Relaxed surfaces of HfZr (P-6m2)

Miller indices refer to the conventional cell with roughly a = 3.2 Å, c = 5.1 Å. A slab's termination, or an adsorbate's site, needn't be the most stable one. Unless it was free, the lattice is the bulk crystal's, which may come from another functional.

A (10-10) slab (3 Hf and 3 Zr atoms), relaxed in RPBE with the first 3 atoms held:
6
Lattice="3.2462 0 0 0 5.1604 0 0 0 21.5597" pbc="T T F"
Hf 0 0 6.393
Zr 1.623 2.58 7.251
Hf 1.623 0 9.061
Zr 0 2.58 10.028
Hf 0 0 11.798
Zr 1.623 2.58 12.702

A (10-10) slab with CO added as an adsorbate (1 C, 6 Hf, 1 O and 6 Zr atoms), relaxed in RPBE with the first 6 atoms held:
14
Lattice="3.2462 5.1604 0 -3.2462 5.1604 0 0 0 21.5597" pbc="T T F"
Zr -1.623 2.58 6.371
Zr 1.623 2.58 6.371
Hf 0 0 7.267
Hf 0 5.16 7.267
Zr 0 2.58 9.061
Zr 0 7.741 9.061
Hf -1.615 5.166 9.992
Hf 1.614 5.166 9.992
Zr -1.618 2.586 11.868
Zr 1.616 2.587 11.869
Hf 0 0.1 12.616
Hf -0.002 5.227 12.672
C -0.001 1.97 13.449
O -0.001 3.324 13.536

A (10-10) slab with CO added as an adsorbate (1 C, 6 Hf, 1 O and 6 Zr atoms), relaxed in RPBE with the first 6 atoms held:
14
Lattice="3.2462 5.1604 0 -3.2462 5.1604 0 0 0 21.5597" pbc="T T F"
Hf 0 0 6.393
Hf 0 5.16 6.393
Zr -1.623 2.58 7.251
Zr 1.623 2.58 7.251
Hf -1.623 5.16 9.061
Hf 1.623 5.16 9.061
Zr -0.001 2.557 10.08
Zr -0.032 7.725 10.077
Hf 0.039 5.143 11.807
Hf 0.002 10.301 11.87
Zr -1.705 2.718 12.801
Zr -1.626 7.563 12.825
C -1.676 5.017 13.302
O -0.65 4.291 13.902

A (10-10) slab with CO added as an adsorbate (1 C, 6 Hf, 1 O and 6 Zr atoms), relaxed in RPBE with the first 6 atoms held:
14
Lattice="3.2462 5.1604 0 -3.2462 5.1604 0 0 0 21.5597" pbc="T T F"
Hf 0 0 6.393
Hf 0 5.16 6.393
Zr -1.623 2.58 7.251
Zr 1.623 2.58 7.251
Hf -1.623 5.16 9.061
Hf 1.623 5.16 9.061
Zr -0.012 2.593 10.011
Zr 0.012 7.754 10.011
Hf 0.03 5.199 11.828
Hf 3.216 5.199 11.828
Zr -1.623 2.726 12.729
Zr 1.623 2.701 12.663
C 1.623 4.598 13.445
O 1.623 5.943 13.56
